Relaxed point defects in CdBe4Te5 (I-4m2)

Each is one defect in a periodic cell, named by the atoms that it adds and removes. Nearby atoms may have rearranged, and its site needn't be the most stable one. Unless it was free, the lattice is the bulk crystal's, which may come from another functional.

K in place of one Cd atom (Be36Cd8KTe45, charge +1), loosely relaxed in r2SCAN+rVV10:
90
Lattice="12.2219 0 0 0 12.2219 0 6.1109 6.1109 14.8058" pbc="T T T"
Cd 0.019 3.832 0.034
Cd 4.077 4.075 0.002
Cd 4.086 8.163 0.014
Cd 8.154 8.153 0.001
K 11.536 11.609 0.028
Cd 0.055 8.067 0.058
Te 4.091 2.028 1.885
Te 8.199 2.04 1.88
Te 12.242 5.965 1.902
Te 4.091 6.114 1.896
Te 8.17 6.113 1.89
Te 4.139 10.206 1.897
Te 8.257 10.222 1.864
Te 12.283 1.842 1.959
Te 12.384 9.84 2.257
Be 6.147 2.044 3.223
Be 10.261 2.031 3.248
Be 6.135 6.121 3.246
Be 6.193 10.211 3.227
Be 2.07 2.049 3.268
Be 2.07 6.088 3.263
Be 10.204 6.084 3.255
Be 10.251 10.132 3.333
Be 2.22 10.148 3.391
Te 6.129 4.078 4.628
Te 10.189 4.054 4.647
Te 6.144 8.163 4.631
Te 6.146 12.236 4.628
Te 2.068 4.065 4.668
Te 2.118 8.08 4.728
Te 10.176 8.088 4.7
Te 2.092 12.227 4.679
Te 10.201 12.208 4.651
Be 4.109 4.083 6.031
Be 8.158 4.076 6.025
Be 12.235 4.078 6.017
Be 12.25 8.149 6.038
Be 4.124 12.242 6.031
Be 8.169 12.232 6.021
Be 12.244 12.237 6.004
Be 4.153 8.145 6.072
Be 8.145 8.143 6.054
Te 4.101 6.107 7.428
Te 8.148 6.105 7.418
Te 12.217 6.108 7.404
Te 4.097 10.207 7.406
Te 8.16 10.202 7.4
Te 12.217 10.21 7.382
Te 4.094 14.269 7.407
Te 8.153 14.262 7.404
Te 12.217 14.258 7.391
Be 14.255 10.261 8.738
Be 6.127 6.133 8.804
Be 10.188 6.123 8.794
Be 14.259 6.135 8.769
Be 6.134 10.23 8.779
Be 10.193 10.211 8.782
Be 6.123 14.277 8.787
Be 10.187 14.267 8.784
Be 14.256 14.254 8.753
Te 6.117 8.199 10.134
Te 14.187 8.223 10.081
Te 14.196 16.284 10.108
Te 10.169 8.172 10.152
Te 10.193 12.237 10.178
Te 6.127 12.254 10.179
Te 14.273 12.253 10.175
Te 6.099 16.31 10.154
Te 10.16 16.3 10.165
Be 16.257 8.324 11.417
Be 12.195 8.181 11.548
Be 16.245 16.352 11.47
Be 8.15 8.159 11.558
Be 8.158 12.25 11.582
Be 12.234 12.246 11.562
Be 16.323 12.299 11.578
Be 12.191 16.314 11.553
Be 8.135 16.365 11.568
Te 15.931 6.262 12.537
Te 12.051 6.132 12.905
Te 7.901 6.152 12.875
Te 8.147 10.195 12.922
Te 12.226 10.205 12.914
Te 16.32 10.245 12.91
Te 8.155 14.299 12.927
Te 12.227 14.281 12.918
Te 16.33 14.362 12.941
Cd 14.149 6.165 14.741
Cd 9.917 6.123 14.775
Cd 14.277 10.194 14.793

K in place of one Cd atom (Be36Cd8KTe45, atomic moments summing to 0.7 μB), loosely relaxed in r2SCAN+rVV10:
90
Lattice="12.2219 0 0 0 12.2219 0 6.1109 6.1109 14.8058" pbc="T T T"
Cd 0.019 3.831 0.036
Cd 4.076 4.074 0.004
Cd 4.089 8.165 0.019
Cd 8.158 8.157 0.001
K 11.572 11.641 0.022
Cd 0.056 8.076 0.063
Te 12.286 1.842 1.947
Te 4.089 2.027 1.884
Te 8.202 2.047 1.874
Te 12.239 5.972 1.889
Te 4.086 6.117 1.898
Te 8.165 6.116 1.89
Te 4.13 10.211 1.895
Te 8.253 10.227 1.859
Te 12.372 9.858 2.247
Be 6.146 2.04 3.216
Be 10.263 2.033 3.242
Be 6.129 6.12 3.246
Be 6.186 10.211 3.22
Be 2.065 2.045 3.268
Be 2.06 6.089 3.266
Be 10.203 6.087 3.251
Be 10.243 10.134 3.332
Be 2.206 10.139 3.394
Te 6.131 4.075 4.626
Te 10.189 4.059 4.644
Te 6.142 8.165 4.629
Te 6.146 12.236 4.625
Te 10.196 12.217 4.646
Te 2.068 4.066 4.664
Te 2.127 8.081 4.734
Te 10.167 8.093 4.697
Te 2.095 12.227 4.677
Be 4.106 4.082 6.031
Be 8.157 4.077 6.026
Be 12.233 4.078 6.014
Be 12.245 8.146 6.033
Be 4.122 12.241 6.031
Be 8.167 12.233 6.02
Be 12.238 12.236 5.997
Be 4.151 8.134 6.078
Be 8.141 8.137 6.056
Te 4.103 6.101 7.436
Te 8.149 6.104 7.426
Te 12.218 6.109 7.403
Te 4.099 10.208 7.405
Te 8.159 10.203 7.399
Te 12.214 10.215 7.373
Te 4.095 14.269 7.409
Te 8.154 14.263 7.405
Te 12.217 14.258 7.385
Be 14.247 10.256 8.733
Be 6.125 6.126 8.811
Be 10.19 6.12 8.797
Be 14.255 6.133 8.773
Be 6.131 10.228 8.78
Be 10.192 10.211 8.779
Be 14.25 14.25 8.752
Be 6.123 14.277 8.789
Be 10.188 14.266 8.783
Te 6.119 8.2 10.136
Te 14.189 8.231 10.078
Te 14.201 16.277 10.107
Te 10.17 8.175 10.152
Te 10.189 12.238 10.181
Te 6.128 12.255 10.182
Te 14.275 12.251 10.178
Te 6.107 16.305 10.161
Te 10.165 16.297 10.167
Be 16.25 8.313 11.413
Be 12.195 8.171 11.546
Be 16.245 16.342 11.47
Be 8.149 8.16 11.557
Be 12.232 12.239 11.563
Be 8.154 12.251 11.591
Be 16.323 12.291 11.585
Be 12.195 16.313 11.555
Be 8.139 16.368 11.574
Te 15.947 6.251 12.543
Te 12.061 6.128 12.918
Te 7.914 6.16 12.883
Te 8.144 10.197 12.926
Te 12.228 10.199 12.914
Te 16.324 10.237 12.913
Te 8.158 14.305 12.935
Te 12.227 14.278 12.918
Te 16.336 14.356 12.945
Cd 14.164 6.167 14.74
Cd 9.92 6.124 14.775
Cd 14.279 10.199 14.79

K in place of one Cd atom (Be72Cd17KTe90, charge -1), relaxed in r2SCAN+rVV10:
180
Lattice="-12.2219 -12.2219 0 -2.037 -10.1849 14.8058 -16.2958 8.1479 0" pbc="T T T"
Cd -8.172 -8.17 0.008
Cd -20.372 -8.143 -0.001
Cd -16.306 -4.079 0.004
Cd -12.223 -4.076 0.007
Cd -20.382 0.004 0.008
Cd -16.31 0.006 0.013
Cd -12.245 4.102 0.005
Cd -12.208 -8.263 0.064
K -0.491 0.01 0.077
Cd -16.285 4.196 0.063
Te -16.228 -10.218 1.863
Te -24.437 -6.088 1.895
Te -20.358 -6.106 1.884
Te -16.285 -6.122 1.88
Te -12.217 -6.12 1.87
Te -8.147 -6.114 1.881
Te -24.439 -2.057 1.895
Te -20.36 -2.037 1.889
Te -16.287 -2.042 1.889
Te -12.213 -2.025 1.879
Te -8.127 -2.034 1.875
Te -4.008 -2.005 1.863
Te -20.365 2.05 1.883
Te -12.218 2.048 1.883
Te -8.128 2.036 1.879
Te -16.296 2.053 1.87
Te -12.134 -10.085 2.136
Te -16.208 6.022 2.129
Be -18.287 -10.194 3.214
Be -22.397 -6.104 3.234
Be -18.32 -6.112 3.238
Be -14.245 -6.111 3.241
Be -10.184 -6.103 3.242
Be -6.108 -6.104 3.237
Be -22.401 -2.038 3.239
Be -18.324 -2.039 3.245
Be -14.248 -2.037 3.242
Be -10.171 -2.026 3.23
Be -6.067 -2.022 3.213
Be -18.324 2.039 3.243
Be -14.26 2.031 3.239
Be -10.172 2.04 3.233
Be -14.213 -10.148 3.31
Be -1.991 -2.069 3.307
Be -10.108 -10.135 3.357
Be -26.405 -6.158 3.353
Te -18.313 -12.219 4.625
Te -22.397 -8.152 4.623
Te -18.317 -8.157 4.618
Te -6.108 -8.139 4.633
Te -22.4 -4.074 4.639
Te -18.327 -4.077 4.633
Te -14.253 -4.071 4.629
Te -10.188 -4.056 4.618
Te -6.106 -4.057 4.616
Te -18.328 0 4.633
Te -14.251 -0.005 4.631
Te -10.174 0.005 4.627
Te -14.254 -12.219 4.669
Te -10.147 -12.222 4.688
Te -26.44 -8.205 4.689
Te -14.273 -8.115 4.675
Te -10.141 -8.092 4.698
Te -2.055 -4.101 4.674
Be -20.355 -12.218 6.014
Be -16.286 -12.221 6.035
Be -12.207 -12.223 6.037
Be -28.508 -8.162 6.028
Be -24.418 -8.195 6.036
Be -20.358 -8.161 6.001
Be -16.299 -8.135 6.036
Be -12.212 -8.132 6.034
Be -24.427 -4.083 6.049
Be -20.367 -4.08 6.019
Be -16.289 -4.074 6.018
Be -12.217 -4.07 6.016
Be -4.085 -4.084 6.032
Be -8.151 -4.045 5.996
Be -20.369 0.003 6.018
Be -16.288 -0.001 6.019
Be -12.21 -0.005 6.019
Be -8.123 -8.108 6.053
Te -16.3 -14.263 7.413
Te -12.222 -14.27 7.408
Te -24.416 -10.209 7.424
Te -20.36 -10.188 7.404
Te -16.3 -10.181 7.414
Te -12.223 -10.177 7.409
Te -8.151 -10.174 7.401
Te -24.455 -6.152 7.39
Te -20.374 -6.131 7.384
Te -16.299 -6.106 7.405
Te -12.221 -6.098 7.409
Te -8.157 -6.056 7.395
Te -4.088 -6.108 7.404
Te -20.375 -2.038 7.395
Te -16.29 -2.037 7.396
Te -12.212 -2.039 7.401
Te -8.142 -2.028 7.405
Te -16.284 2.032 7.407
Be -22.433 -6.16 8.747
Be -18.329 -14.255 8.801
Be -14.259 -14.265 8.792
Be -10.188 -14.276 8.789
Be -26.465 -10.194 8.791
Be -22.388 -10.205 8.81
Be -18.33 -10.183 8.8
Be -14.26 -10.178 8.794
Be -10.187 -10.18 8.788
Be -6.125 -10.183 8.774
Be -18.337 -6.115 8.771
Be -14.258 -6.104 8.787
Be -10.188 -6.091 8.793
Be -6.141 -6.063 8.762
Be -2.035 -6.107 8.771
Be -18.335 -2.037 8.773
Be -14.251 -2.038 8.785
Be -10.179 -2.039 8.795
Te -6.174 -8.089 10.093
Te -22.466 -4.134 10.084
Te -18.339 -4.09 10.129
Te -18.335 0.018 10.129
Te -18.327 -16.283 10.192
Te -14.255 -16.299 10.175
Te -26.471 -12.222 10.162
Te -22.406 -12.237 10.193
Te -18.338 -12.22 10.184
Te -14.268 -12.222 10.171
Te -10.2 -12.228 10.161
Te -26.479 -8.159 10.182
Te -22.398 -8.162 10.182
Te -18.336 -8.143 10.175
Te -14.269 -8.137 10.176
Te -10.201 -8.137 10.167
Te -14.254 -4.076 10.162
Te -10.187 -4.065 10.191
Be -4.131 -8.1 11.435
Be -20.43 -4.122 11.434
Be -28.513 -12.249 11.539
Be -8.159 -12.232 11.543
Be -8.162 -8.141 11.549
Be -16.295 -4.047 11.538
Be -20.368 -16.292 11.578
Be -16.282 -16.307 11.586
Be -12.223 -16.315 11.579
Be -24.455 -12.238 11.581
Be -20.372 -12.226 11.582
Be -16.299 -12.22 11.571
Be -12.231 -12.227 11.56
Be -24.439 -8.156 11.571
Be -20.36 -8.135 11.585
Be -16.305 -8.127 11.578
Be -12.234 -8.139 11.565
Be -12.235 -4.06 11.579
Te -4.346 -10.185 12.528
Te -16.445 -2.037 12.839
Te -16.269 -18.362 12.923
Te -12.24 -18.359 12.922
Te -20.395 -14.259 12.941
Te -16.302 -14.257 12.927
Te -12.225 -14.263 12.918
Te -8.143 -14.26 12.918
Te -24.455 -10.192 12.928
Te -20.38 -10.183 12.928
Te -16.318 -10.177 12.918
Te -12.261 -10.184 12.907
Te -8.21 -10.188 12.898
Te -20.346 -6.082 12.921
Te -16.317 -6.084 12.922
Te -12.232 -6.107 12.926
Te -8.145 -6.113 12.924
Te -24.529 -14.261 12.957
Cd -6.097 -10.186 14.695
Cd -18.313 -18.35 14.799
Cd -26.701 -14.257 14.761
Cd -22.467 -14.254 14.801
Cd -10.183 -14.263 14.8
Cd -14.288 -10.17 14.804
Cd -10.231 -10.182 14.798
Cd -22.389 -6.096 14.799
